Relaxed point defects in CaBi4O9 (Cmc21)

Each is one defect in a periodic cell, named by the atoms that it adds and removes. Nearby atoms may have rearranged, and its site needn't be the most stable one. Unless it was free, the lattice is the bulk crystal's, which may come from another functional.

One Bi vacancy (Bi31Ca8O72, charge +4, atomic moments summing to 0.9 μB), loosely relaxed in r2SCAN:
111
Lattice="0 0 -11.2837 0 -11.1941 -5.6418 -12.8814 2.7985 -5.6418" pbc="T T T"
O -11.47 -8.106 -21.11
Ca -12.855 -4.077 -19.824
O -8.824 -7.65 -19.541
Bi -10.757 -6.928 -19.531
O -6.497 -8.593 -18.663
O -11.466 -8.543 -18.262
O -11.442 -2.958 -18.287
O -10.485 -5.997 -17.611
Bi -5.201 -10.001 -17.521
Bi -7.753 -7.279 -17.455
Ca -12.877 -1.408 -16.933
O -4.105 -6.432 -16.696
Bi -10.718 -4.105 -16.715
O -8.74 -3.332 -16.654
O -12.836 -4.703 -16.457
O -6.477 -5.608 -15.854
O -6.319 -2.885 -15.913
O -6.467 -8.468 -15.788
O -11.475 -8.12 -15.475
O -11.388 -2.515 -15.41
O -2.348 -7.862 -14.779
O -10.411 -5.058 -14.825
Bi -7.679 -4.155 -14.651
Bi -5.148 -1.331 -14.702
O -10.566 0.565 -14.711
Bi -5.287 -7.019 -14.6
Bi -7.855 1.51 -14.593
Ca -12.849 -4.071 -14.13
Bi -2.163 -9.752 -13.882
O -8.809 -7.615 -13.926
Bi -10.75 -6.941 -13.893
Bi -2.135 -4.13 -13.807
Bi -10.699 -1.327 -13.808
O -12.862 -6.362 -13.67
O -0.011 -9.166 -13.637
O -4.142 -4.718 -13.628
O -8.674 -1.831 -13.638
O -6.326 -3.097 -13.156
O -6.59 -5.78 -13.105
O -6.46 -8.511 -12.978
O -6.441 -0.278 -12.936
O -11.468 -8.536 -12.621
O -1.382 -5.769 -12.64
O -11.402 -2.974 -12.621
O -10.473 -5.969 -11.971
O -2.377 -8.822 -11.949
O -2.353 -3.25 -11.88
O -10.618 -0.47 -11.87
Bi -5.224 -10 -11.832
Bi -5.351 -4.633 -11.826
Bi -7.388 -1.83 -11.806
Bi -7.767 -7.27 -11.704
Ca -0.023 -9.8 -11.331
Ca -12.874 -1.448 -11.298
O -8.591 -3.453 -11.161
Bi -2.085 -6.932 -11.065
O -4.063 -6.255 -11.07
Bi -10.598 -4.079 -11.03
Bi -2.129 -1.339 -11.039
O -4.065 -0.69 -10.978
Bi -10.797 1.435 -11.049
O -8.795 1.862 -11.035
O -12.861 -4.653 -10.849
O -0.045 -1.92 -10.777
O -5.785 -2.908 -10.663
O -6.466 -5.718 -10.392
O -6.841 -0.472 -10.22
O -6.513 -8.469 -10.149
O -1.407 -5.332 -9.798
O -11.335 -2.477 -9.779
O -1.413 0.281 -9.81
O -2.328 -7.854 -9.149
O -10.598 -5.031 -9.143
O -2.453 -2.262 -9.104
O -10.567 0.58 -9.07
Bi -5.3 -6.908 -8.972
Bi -5.141 -1.382 -9.028
Bi -7.853 1.532 -8.935
Ca -0.007 -1.275 -8.474
Bi -2.161 -9.749 -8.248
O -4.083 -4.815 -8.175
Bi -2.121 -4.149 -8.218
O -4.15 0.859 -8.227
Bi -10.714 -1.298 -8.142
O -0.006 -3.577 -7.988
O -8.671 -1.597 -7.9
O -6.457 -5.877 -7.363
O -6.097 -2.887 -7.352
O -6.44 -0.172 -7.359
O -1.412 -5.771 -6.994
O -1.464 -0.179 -6.989
O -2.362 -8.846 -6.324
Bi -5.22 -4.605 -6.262
O -2.382 -3.288 -6.278
Bi -7.394 -1.734 -6.201
O -10.685 -0.458 -6.198
Ca 0 -9.757 -5.693
Bi -2.097 -6.953 -5.415
Bi -2.148 -1.389 -5.418
O -4.138 -0.866 -5.406
Bi -10.816 1.449 -5.396
O -8.815 1.866 -5.408
O -0.046 -1.945 -5.158
O -6.724 -0.261 -4.676
O -1.47 0.259 -4.183
O -1.479 -5.303 -4.142
O -2.473 -2.277 -3.471
Ca -0.009 -1.266 -2.855
O -4.167 0.889 -2.6
O -0.017 -3.555 -2.348
O -1.451 -0.169 -1.366

One Bi vacancy (Bi31Ca8O72, charge -2, atomic moments summing to 0.9 μB), loosely relaxed in r2SCAN:
111
Lattice="0 0 -11.2837 0 -11.1941 -5.6418 -12.8814 2.7985 -5.6418" pbc="T T T"
O -11.45 -8.155 -21.144
Ca -12.845 -4.122 -19.868
Bi -10.726 -6.977 -19.555
O -8.779 -7.557 -19.512
O -12.878 -6.427 -19.329
O -6.466 -8.536 -18.549
O -11.45 -8.611 -18.318
O -11.417 -3.021 -18.34
O -10.616 -6.093 -17.611
Bi -5.212 -10.031 -17.311
Bi -7.684 -7.183 -17.33
Ca -12.865 -1.449 -17.019
O -4.105 -6.521 -16.672
Bi -10.732 -4.19 -16.736
O -8.76 -3.715 -16.696
O -12.872 -4.741 -16.514
O -6.44 -8.343 -15.712
O -6.485 -5.538 -15.732
O -6.448 -2.757 -15.712
O -11.448 -8.145 -15.513
O -11.444 -2.562 -15.504
O -2.254 -7.877 -14.766
O -10.623 -5.088 -14.789
O -10.647 0.519 -14.762
Bi -5.236 -6.831 -14.524
Bi -7.729 -4.044 -14.501
Bi -5.217 -1.284 -14.524
Bi -7.698 1.501 -14.485
O -8.737 -1.795 -13.95
O -4.117 -10.248 -13.861
Bi -2.141 -9.778 -13.897
O -8.764 -7.454 -13.915
Bi -10.739 -6.991 -13.903
Bi -2.14 -4.186 -13.879
Bi -10.729 -1.396 -13.901
O -4.133 -4.646 -13.784
O -6.435 -2.943 -12.961
O -6.434 -8.441 -12.878
O -6.509 -5.675 -12.948
O -6.441 -0.163 -12.877
O -11.442 -8.633 -12.68
O -1.399 -5.821 -12.688
O -11.473 -3.012 -12.684
O -10.672 -6.117 -11.956
O -10.634 -0.501 -11.956
O -2.266 -8.891 -11.947
O -2.267 -3.299 -11.936
Bi -5.206 -9.959 -11.674
Bi -7.676 -7.145 -11.619
Bi -5.346 -4.412 -11.628
O -8.735 -3.812 -11.589
Bi -7.643 -1.7 -11.62
Ca 0 -9.844 -11.373
Ca -12.878 -7.025 -11.373
Ca -12.875 -1.47 -11.372
Bi -2.121 -6.982 -11.089
O -4.084 -6.43 -11.103
Bi -10.654 -4.189 -11.116
Bi -2.122 -1.383 -11.079
O -4.076 -0.875 -11.098
Bi -10.739 1.404 -11.087
O -8.751 1.818 -11.061
O -0.01 -1.948 -10.856
O -6.156 -2.718 -10.345
O -6.444 -5.672 -10.244
O -6.48 -8.366 -10.056
O -6.465 0.037 -10.047
O -1.42 -5.354 -9.857
O -11.369 -2.554 -9.881
O -1.423 0.251 -9.852
O -2.27 -7.886 -9.151
O -10.644 -5.093 -9.181
O -2.285 -2.279 -9.135
O -10.666 0.542 -9.143
Bi -5.27 -6.8 -8.844
Bi -5.234 -1.339 -8.835
Bi -7.667 1.522 -8.828
Ca -12.879 1.465 -8.559
Ca 0 -6.931 -8.544
Ca -0.002 -1.333 -8.538
Bi -2.148 -9.786 -8.259
O -4.136 -4.645 -8.286
Bi -2.147 -4.185 -8.264
O -8.706 -1.62 -8.267
Bi -10.7 -1.37 -8.263
O -4.124 -10.281 -8.233
O -0.008 -9.237 -8.062
O -12.874 -0.841 -8.061
O -0.013 -3.634 -8.046
O -6.451 -0.012 -7.275
O -6.418 -5.782 -7.224
O -6.302 -2.737 -7.24
O -1.462 -5.823 -7.047
O -1.439 -0.225 -7.034
O -2.281 -8.898 -6.318
O -2.296 -3.301 -6.32
O -10.664 -0.496 -6.298
Bi -5.272 -4.332 -6.117
Bi -7.685 -1.597 -6.128
Bi -2.133 -6.995 -5.432
Bi -2.141 -1.403 -5.439
O -4.117 -0.915 -5.415
Bi -10.747 1.399 -5.429
O -8.763 1.835 -5.41
O -0.004 -7.51 -5.257
O -0.016 -1.954 -5.238
O -6.426 0.06 -4.437
O -1.438 -5.343 -4.207
O -1.442 0.236 -4.218
O -2.287 -2.292 -3.489
O -1.417 -0.223 -1.401

One Bi vacancy (Bi31Ca8O72, charge -4, atomic moments summing to 0.8 μB), loosely relaxed in r2SCAN:
111
Lattice="0 0 -11.2837 0 -11.1941 -5.6418 -12.8814 2.7985 -5.6418" pbc="T T T"
O -11.363 -8.256 -21.193
Ca -12.725 -4.211 -19.804
O -8.355 -7.459 -19.611
O -6.485 -8.468 -18.591
O -11.299 -8.738 -18.295
O -11.425 -2.996 -18.276
O -10.443 -6.036 -17.548
Bi -7.872 -7.164 -17.43
Bi -5.206 -9.971 -17.346
Ca -12.572 -7.083 -17.283
O -4.141 -6.462 -16.757
Bi -10.699 -4.236 -16.703
O -8.744 -3.621 -16.622
O -6.429 -8.32 -15.758
O -6.463 -5.472 -15.732
O -6.43 -2.697 -15.722
O -11.402 -8.145 -15.506
O -11.457 -2.601 -15.484
O -2.643 -7.92 -14.861
O -10.544 0.415 -14.814
O -10.628 -5.044 -14.702
Bi -5.2 -6.837 -14.585
Bi -7.729 1.556 -14.597
Bi -7.685 -4.009 -14.503
Bi -5.162 -1.22 -14.517
Ca -12.724 1.627 -14.205
Bi -2.201 -9.76 -13.9
O -8.745 -7.448 -13.902
Bi -10.748 -6.977 -13.9
O -4.119 -4.679 -13.872
Bi -2.132 -4.2 -13.887
O -8.763 -1.897 -13.865
Bi -10.755 -1.416 -13.88
O -0.264 -9.181 -13.756
O -6.411 -8.468 -12.938
O -6.447 -5.683 -12.889
O -6.408 -2.862 -12.924
O -6.423 -0.088 -12.931
O -11.415 -8.641 -12.738
O -1.43 -5.874 -12.69
O -11.469 -3.059 -12.648
O -2.622 -8.865 -11.972
O -10.591 -6.083 -11.983
O -2.351 -3.323 -11.954
O -10.574 -0.582 -11.925
Bi -5.178 -9.973 -11.709
Bi -7.683 -7.196 -11.71
Bi -5.197 -4.391 -11.687
Bi -7.693 -1.592 -11.707
Ca -0.002 -4.281 -11.349
Ca -12.782 -7.053 -11.233
O -8.704 -3.683 -11.16
Bi -2.143 -7.046 -11.078
Bi -2.123 -1.41 -11.065
O -4.113 -0.891 -11.089
Bi -10.727 1.357 -11.098
O -8.721 1.832 -11.058
O -4.104 -6.445 -10.987
Bi -10.706 -4.192 -11.039
O -0.037 -7.617 -10.89
O -0.068 -2.026 -10.854
O -6.397 -8.355 -10.137
O -6.482 -5.527 -10.092
O -6.467 -2.724 -10.092
O -6.423 0.084 -10.105
O -11.474 -2.458 -9.877
O -1.476 0.227 -9.864
O -1.442 -5.37 -9.847
O -10.493 -4.941 -9.192
O -2.291 -7.886 -9.116
O -2.414 -2.309 -9.14
O -10.586 0.521 -9.136
Bi -7.794 -4.043 -8.923
Bi -5.219 -1.262 -8.869
Bi -7.673 1.595 -8.905
Bi -5.246 -6.812 -8.848
Ca -12.863 1.48 -8.552
Ca -0.016 -6.951 -8.548
O -4.084 -10.286 -8.271
Bi -2.092 -9.797 -8.257
Bi -2.147 -4.179 -8.255
O -8.783 -1.871 -8.26
Bi -10.767 -1.38 -8.255
O -4.136 -4.682 -8.235
O -4.142 0.836 -8.233
O -0.006 -9.212 -7.959
O -0.006 -3.596 -8.04
O -6.512 -5.649 -7.258
O -6.481 -2.868 -7.275
O -6.445 -0.097 -7.295
O -1.459 -5.829 -7.035
O -1.412 -0.236 -7.043
O -2.349 -8.902 -6.337
O -2.297 -3.297 -6.315
O -10.628 -0.466 -6.32
Bi -5.242 -4.364 -6.056
Bi -7.686 -1.558 -6.035
Ca -0.037 -4.278 -5.734
O -8.695 1.792 -5.491
Bi -2.161 -7.02 -5.424
Bi -2.08 -1.383 -5.439
O -4.073 -0.912 -5.416
Bi -10.734 1.435 -5.436
O -0.068 -7.542 -5.188
O -0.015 -2.027 -5.149
O -6.417 0.046 -4.472
O -1.361 0.281 -4.25
O -1.448 -5.375 -4.195
O -2.305 -2.292 -3.493
O -0.024 -3.608 -2.351
O -1.417 -0.249 -1.396

One O vacancy (Bi32Ca8O71, charge +2, atomic moments summing to 1.7 μB), loosely relaxed in r2SCAN:
111
Lattice="0 0 -11.2837 0 -11.1941 -5.6418 -12.8814 2.7985 -5.6418" pbc="T T T"
O -11.469 -8.205 -21.176
Bi -10.792 -6.967 -19.561
O -12.851 -6.422 -19.338
O -6.435 -8.384 -18.602
O -11.425 -8.664 -18.309
O -11.444 -3.042 -18.325
O -10.563 -6.096 -17.566
Bi -5.136 -10.003 -17.359
Bi -7.561 -7.147 -17.133
Ca -12.878 -7.064 -16.999
O -4.129 -6.518 -16.689
Bi -10.741 -4.194 -16.712
O -8.753 -3.699 -16.7
O -6.469 -5.58 -15.772
O -6.408 -2.737 -15.751
O -6.414 -8.313 -15.717
O -11.434 -8.168 -15.502
O -11.452 -2.566 -15.5
O -2.282 -7.897 -14.782
O -10.588 -5.08 -14.765
O -10.586 0.5 -14.791
Bi -5.145 -6.796 -14.487
Bi -7.706 -3.978 -14.522
Bi -5.144 -1.264 -14.527
Bi -7.579 1.432 -14.518
Ca -0.022 -6.909 -14.195
Ca -12.875 1.445 -14.198
O -4.117 -10.277 -13.88
Bi -2.127 -9.792 -13.912
O -8.743 -7.471 -13.908
Bi -10.74 -6.991 -13.909
O -4.154 -4.659 -13.892
Bi -2.157 -4.19 -13.908
O -8.747 -1.862 -13.911
Bi -10.744 -1.388 -13.912
O -6.449 -0.027 -12.968
O -6.412 -8.487 -12.936
O -6.446 -5.667 -12.932
O -6.432 -2.845 -12.922
O -11.43 -8.63 -12.692
O -1.487 -5.84 -12.675
O -11.447 -3.02 -12.695
O -2.299 -8.909 -11.969
O -10.573 -6.098 -11.966
O -2.326 -3.309 -11.966
O -10.587 -0.517 -11.96
Bi -5.134 -9.991 -11.763
Bi -7.705 -7.184 -11.79
Bi -5.225 -4.338 -11.71
Bi -7.707 -1.556 -11.709
Ca -0.017 -4.277 -11.375
Bi -2.153 -7.018 -11.066
Bi -10.739 -4.184 -11.109
O -8.757 -3.654 -11.095
Bi -2.131 -1.411 -11.093
O -4.118 -0.887 -11.087
Bi -10.727 1.38 -11.069
O -8.738 1.876 -11.054
O -4.162 -6.55 -10.985
O -0.014 -7.562 -10.861
O -12.877 -4.753 -10.872
O -0.011 -1.981 -10.88
O -6.501 -5.501 -10.092
O -6.448 -2.693 -10.118
O -6.415 0.095 -10.107
O -6.45 -8.28 -10.047
O -1.453 -5.374 -9.862
O -11.451 -2.559 -9.861
O -1.43 0.224 -9.856
O -10.516 -5.038 -9.175
O -2.332 -2.309 -9.151
O -2.341 -7.889 -9.119
O -10.593 0.503 -9.127
Bi -5.281 -6.778 -8.899
Bi -7.739 -3.941 -8.908
Bi -5.178 -1.227 -8.893
Bi -7.675 1.517 -8.87
Ca -0.004 -6.935 -8.545
Bi -2.136 -9.796 -8.264
Bi -2.137 -4.205 -8.269
O -8.754 -1.853 -8.254
Bi -10.756 -1.4 -8.262
O -4.127 -4.788 -8.239
O -0.004 -9.235 -8.058
O -0.01 -3.642 -8.05
O -6.449 -5.708 -7.271
O -6.431 -2.896 -7.294
O -6.423 -0.095 -7.287
O -1.441 -5.83 -7.038
O -1.421 -0.227 -7.044
O -2.297 -8.914 -6.315
O -2.335 -3.308 -6.339
O -10.594 -0.526 -6.319
Bi -5.183 -4.36 -6.053
Bi -7.688 -1.596 -6.079
Ca -0.001 -9.858 -5.744
Ca -0.009 -4.265 -5.731
Bi -2.132 -1.408 -5.45
Bi -10.733 1.381 -5.458
Bi -2.144 -7.008 -5.448
O -4.125 -0.922 -5.428
O -8.748 1.882 -5.405
O -0.011 -1.972 -5.219
O -6.428 0.079 -4.438
O -1.459 -5.365 -4.218
O -1.445 0.23 -4.223
O -2.326 -2.293 -3.509
Ca -0.003 -1.34 -2.906
O -4.118 0.892 -2.591
O -0.02 -3.647 -2.403
O -1.434 -0.236 -1.399

One O vacancy (Bi32Ca8O71, charge +4), loosely relaxed in r2SCAN:
111
Lattice="0 0 -11.2837 0 -11.1941 -5.6418 -12.8814 2.7985 -5.6418" pbc="T T T"
O -11.4 -8.146 -21.125
Bi -10.966 -6.908 -19.528
O -6.243 -8.244 -18.693
O -11.403 -8.611 -18.348
O -11.453 -3.069 -18.345
O -10.446 -6.127 -17.644
Bi -5.068 -10.041 -17.332
Bi -7.52 -7.14 -17.153
O -4.14 -6.499 -16.676
Bi -10.741 -4.198 -16.732
O -8.76 -3.695 -16.715
O -12.878 -4.79 -16.511
O -12.863 0.838 -16.48
O -6.49 -5.58 -15.809
O -6.408 -2.741 -15.767
O -6.398 -8.322 -15.742
O -11.431 -8.181 -15.518
O -11.449 -2.578 -15.508
O -2.32 -7.894 -14.783
O -10.569 -5.12 -14.818
O -10.579 0.507 -14.772
Bi -5.152 -6.788 -14.511
Bi -7.733 -3.954 -14.537
Bi -5.143 -1.25 -14.538
Bi -7.533 1.464 -14.52
Ca -0.113 -6.834 -14.176
Ca -12.855 -4.161 -14.186
Ca -12.878 1.414 -14.167
O -4.159 -10.274 -13.903
Bi -2.177 -9.79 -13.915
O -8.734 -7.478 -13.927
Bi -10.733 -7.013 -13.919
O -4.191 -4.621 -13.909
Bi -2.189 -4.18 -13.907
O -8.74 -1.85 -13.92
Bi -10.744 -1.405 -13.919
O -12.867 -6.468 -13.71
O -0.05 -9.118 -13.625
O -6.416 -8.482 -12.953
O -6.444 0.02 -12.957
O -6.468 -5.646 -12.948
O -6.446 -2.813 -12.926
O -11.406 -8.65 -12.67
O -11.43 -3.036 -12.693
O -1.57 -5.843 -12.644
O -2.369 -8.907 -11.958
O -10.553 -6.106 -11.992
O -2.306 -3.299 -11.964
O -10.597 -0.512 -11.97
Bi -5.138 -9.985 -11.784
Bi -7.729 -7.164 -11.842
Bi -5.272 -4.282 -11.742
Bi -7.71 -1.507 -11.707
Ca -12.867 -7.082 -11.396
Ca -0.021 -4.273 -11.372
Ca -12.874 -1.474 -11.358
Ca -0.05 -9.883 -11.307
Bi -10.745 -4.21 -11.107
O -8.786 -3.619 -11.055
Bi -2.115 -1.413 -11.074
O -4.101 -0.88 -11.074
Bi -10.706 1.385 -11.085
O -8.724 1.895 -11.105
Bi -2.167 -7.04 -11.021
O -4.192 -6.559 -10.792
O -12.842 -4.793 -10.809
O -6.562 -5.462 -10.103
O -6.459 -2.684 -10.134
O -6.407 0.082 -10.116
O -6.397 -8.228 -10.05
O -1.431 -5.404 -9.855
O -11.45 -2.62 -9.832
O -1.404 0.22 -9.823
O -10.276 -5.209 -9.198
O -2.315 -7.909 -9.082
O -2.353 -2.354 -9.147
O -10.613 0.494 -9.15
Bi -5.39 -6.7 -8.907
Bi -7.786 -3.895 -8.903
Bi -5.198 -1.247 -8.88
Bi -7.655 1.509 -8.881
Ca -12.88 1.438 -8.561
Bi -2.127 -4.251 -8.263
O -8.755 -1.83 -8.254
Bi -10.761 -1.401 -8.265
Bi -2.126 -9.824 -8.248
O -4.115 -4.976 -8.196
O -0.011 -3.668 -8.046
O -6.47 -5.655 -7.321
O -6.426 -2.873 -7.298
O -6.441 -0.087 -7.298
O -1.403 -5.852 -7.018
O -1.436 -0.205 -7.048
O -2.375 -3.329 -6.355
O -2.267 -8.931 -6.295
O -10.599 -0.54 -6.319
Bi -7.692 -1.578 -6.082
Bi -5.201 -4.324 -6.024
Bi -2.148 -1.417 -5.47
Bi -2.161 -7.013 -5.449
O -4.141 -0.93 -5.442
Bi -10.702 1.361 -5.441
O -8.719 1.873 -5.376
O -0.008 -1.946 -5.285
O -6.432 0.1 -4.437
O -1.485 -5.363 -4.219
O -1.463 0.206 -4.217
O -2.314 -2.294 -3.526
O -4.098 0.851 -2.563
O -0.028 -3.68 -2.415
O -1.409 -0.252 -1.385

One O vacancy (Bi32Ca8O71, charge -2), loosely relaxed in r2SCAN:
111
Lattice="0 0 -11.2837 0 -11.1941 -5.6418 -12.8814 2.7985 -5.6418" pbc="T T T"
O -11.394 -8.152 -21.121
O -8.596 -7.509 -19.592
Bi -10.635 -6.975 -19.53
O -6.355 -8.499 -18.53
O -11.454 -2.961 -18.366
O -11.457 -8.65 -18.242
Bi -7.622 -7.215 -17.37
Bi -5.144 -10.008 -17.31
Ca -12.854 -1.503 -17.018
O -4.128 -6.495 -16.754
Bi -10.636 -4.311 -16.813
O -8.654 -3.632 -16.669
O -12.875 0.825 -16.499
O -6.427 -8.317 -15.737
O -6.437 -5.519 -15.75
O -6.386 -2.704 -15.729
O -11.383 -8.065 -15.561
O -11.38 -2.648 -15.561
O -2.375 -7.849 -14.808
O -10.601 0.503 -14.778
O -10.583 -5.106 -14.697
Bi -7.695 -3.994 -14.56
Bi -5.182 -6.805 -14.517
Bi -5.176 -1.229 -14.502
Bi -7.658 1.604 -14.515
Ca -12.861 -4.162 -14.255
Ca 0 -6.932 -14.2
Ca -12.873 1.499 -14.18
O -4.157 -10.274 -13.953
Bi -10.744 -1.42 -13.954
Bi -2.186 -9.757 -13.914
Bi -10.728 -6.978 -13.871
O -4.12 -4.669 -13.894
Bi -2.128 -4.192 -13.893
O -8.745 -1.857 -13.914
O -8.748 -7.501 -13.849
O -0.15 -9.238 -13.668
O -12.874 -0.839 -13.728
O -6.413 -8.477 -12.921
O -6.42 -5.69 -12.906
O -6.427 -2.856 -12.927
O -6.412 -0.084 -12.898
O -11.452 -8.62 -12.678
O -1.458 -5.844 -12.69
O -11.456 -3.035 -12.717
O -10.601 -0.525 -11.994
O -2.502 -8.943 -11.943
O -10.627 -6.1 -11.927
O -2.3 -3.319 -11.941
Bi -5.179 -9.989 -11.698
Bi -7.666 -7.181 -11.698
Bi -5.192 -4.352 -11.707
Bi -7.684 -1.561 -11.707
Ca -0.138 -9.932 -11.385
Ca -12.876 -7.04 -11.335
Bi -2.164 -7.05 -11.086
O -4.124 -6.478 -11.054
Bi -10.727 -4.159 -11.102
O -8.725 -3.692 -11.13
Bi -2.122 -1.417 -11.074
O -4.116 -0.967 -11.079
Bi -10.742 1.367 -11.076
O -8.744 1.826 -11.069
O -0.144 -7.635 -10.909
O -6.383 -8.328 -10.114
O -6.436 -5.493 -10.098
O -6.441 -2.7 -10.106
O -6.433 0.07 -10.092
O -1.432 -5.379 -9.872
O -11.454 -2.482 -9.912
O -1.448 0.219 -9.858
O -10.585 -5.017 -9.223
O -2.381 -7.884 -9.103
O -2.28 -2.296 -9.127
O -10.613 0.542 -9.117
Bi -5.171 -6.8 -8.891
Bi -7.7 -3.995 -8.913
Bi -5.193 -1.232 -8.859
Bi -7.67 1.562 -8.869
O -4.125 -4.66 -8.272
Bi -2.131 -4.207 -8.289
O -8.764 -1.853 -8.274
Bi -10.762 -1.384 -8.268
O -4.118 -10.28 -8.22
Bi -2.144 -9.773 -8.237
O -0.032 -9.237 -8.032
O -6.437 -5.684 -7.265
O -6.437 -2.878 -7.293
O -6.435 -0.082 -7.299
O -1.43 -5.844 -7.072
O -1.494 -0.262 -7.034
O -2.296 -8.909 -6.288
O -2.286 -3.341 -6.335
O -10.589 -0.476 -6.322
Bi -5.193 -4.369 -6.057
Bi -7.684 -1.597 -6.04
Ca -0.008 -4.258 -5.767
Bi -2.142 -6.987 -5.451
O -4.136 -0.969 -5.455
Bi -2.156 -1.445 -5.441
Bi -10.736 1.409 -5.431
O -8.74 1.871 -5.423
O -0.027 -7.527 -5.23
O -0.032 -1.982 -5.182
O -6.415 0.073 -4.451
O -1.438 -5.336 -4.23
O -1.479 0.217 -4.199
O -2.341 -2.297 -3.49
Ca -0.017 -1.309 -2.907
O -0.034 -3.58 -2.388
O -1.441 -0.235 -1.387

One O vacancy (Bi32Ca8O71, charge +3, atomic moments summing to 0.9 μB), loosely relaxed in r2SCAN:
111
Lattice="0 0 -11.2837 0 -11.1941 -5.6418 -12.8814 2.7985 -5.6418" pbc="T T T"
O -11.403 -8.14 -21.134
Bi -10.964 -6.911 -19.533
O -6.438 -8.383 -18.598
O -11.393 -8.616 -18.356
O -11.442 -3.067 -18.351
O -10.464 -6.126 -17.646
Bi -5.148 -9.996 -17.346
Bi -7.562 -7.138 -17.129
O -4.141 -6.525 -16.696
Bi -10.737 -4.194 -16.733
O -8.754 -3.713 -16.713
O -12.872 -4.771 -16.522
O -12.865 0.856 -16.501
O -6.47 -5.576 -15.768
O -6.416 -8.315 -15.714
O -6.416 -2.737 -15.746
O -11.438 -8.172 -15.519
O -11.446 -2.571 -15.514
O -2.307 -7.887 -14.786
O -10.575 -5.116 -14.818
O -10.59 0.505 -14.789
Bi -5.154 -6.797 -14.483
Bi -7.706 -3.983 -14.517
Bi -5.158 -1.271 -14.519
Bi -7.582 1.428 -14.501
Ca -0.093 -6.835 -14.189
Ca -12.873 -4.145 -14.201
Ca -12.88 1.422 -14.182
O -4.162 -10.266 -13.888
Bi -2.183 -9.785 -13.913
O -8.742 -7.48 -13.91
Bi -10.734 -7.007 -13.92
O -4.166 -4.639 -13.895
Bi -2.174 -4.173 -13.911
O -8.745 -1.857 -13.913
Bi -10.741 -1.402 -13.921
O -12.876 -6.454 -13.723
O -0.046 -9.119 -13.633
O -6.453 -0.026 -12.961
O -6.421 -8.483 -12.931
O -6.453 -5.661 -12.925
O -6.439 -2.842 -12.919
O -11.427 -8.638 -12.678
O -1.511 -5.817 -12.662
O -11.434 -3.036 -12.699
O -2.326 -8.904 -11.964
O -10.575 -6.106 -11.989
O -2.291 -3.284 -11.969
O -10.6 -0.508 -11.972
Bi -7.71 -7.178 -11.783
Bi -5.159 -9.987 -11.747
Bi -5.234 -4.332 -11.7
Bi -7.705 -1.551 -11.698
Ca -12.876 -7.071 -11.408
Ca -0.015 -4.263 -11.377
Ca -12.876 -1.464 -11.368
Ca -0.051 -9.865 -11.308
Bi -2.166 -7.012 -11.062
Bi -10.74 -4.207 -11.112
O -8.771 -3.658 -11.065
Bi -2.131 -1.393 -11.08
O -4.113 -0.874 -11.066
Bi -10.717 1.384 -11.076
O -8.74 1.886 -11.072
O -4.17 -6.549 -10.97
O -12.877 0.863 -10.916
O -12.843 -4.785 -10.817
O -6.503 -5.5 -10.084
O -6.45 -2.697 -10.12
O -6.425 0.089 -10.109
O -6.462 -8.283 -10.043
O -1.441 -5.381 -9.864
O -11.442 -2.612 -9.844
O -1.405 0.243 -9.833
O -10.292 -5.202 -9.195
O -2.308 -7.892 -9.12
O -2.302 -2.309 -9.147
O -10.6 0.497 -9.14
Bi -5.29 -6.784 -8.893
Bi -7.731 -3.953 -8.894
Bi -5.194 -1.236 -8.885
Bi -7.671 1.516 -8.855
Bi -2.145 -9.8 -8.26
Bi -2.132 -4.215 -8.27
O -8.751 -1.859 -8.254
Bi -10.746 -1.404 -8.268
O -4.126 -10.291 -8.227
O -4.117 -4.797 -8.229
O -0.003 -3.66 -8.055
O -6.449 -5.705 -7.269
O -6.425 -2.893 -7.289
O -6.442 -0.09 -7.283
O -1.418 -5.84 -7.031
O -1.424 -0.2 -7.05
O -2.263 -8.913 -6.308
O -2.311 -3.309 -6.342
O -10.601 -0.541 -6.324
Bi -7.688 -1.601 -6.076
Bi -5.181 -4.357 -6.049
Bi -2.156 -7.003 -5.452
Bi -2.149 -1.402 -5.469
Bi -10.716 1.364 -5.457
O -4.14 -0.931 -5.443
O -8.741 1.869 -5.412
O -6.435 0.077 -4.428
O -1.476 -5.357 -4.227
O -1.466 0.218 -4.218
O -2.297 -2.286 -3.525
Ca -0.006 -1.348 -2.918
O -0.013 -3.668 -2.427
O -1.431 -0.235 -1.397
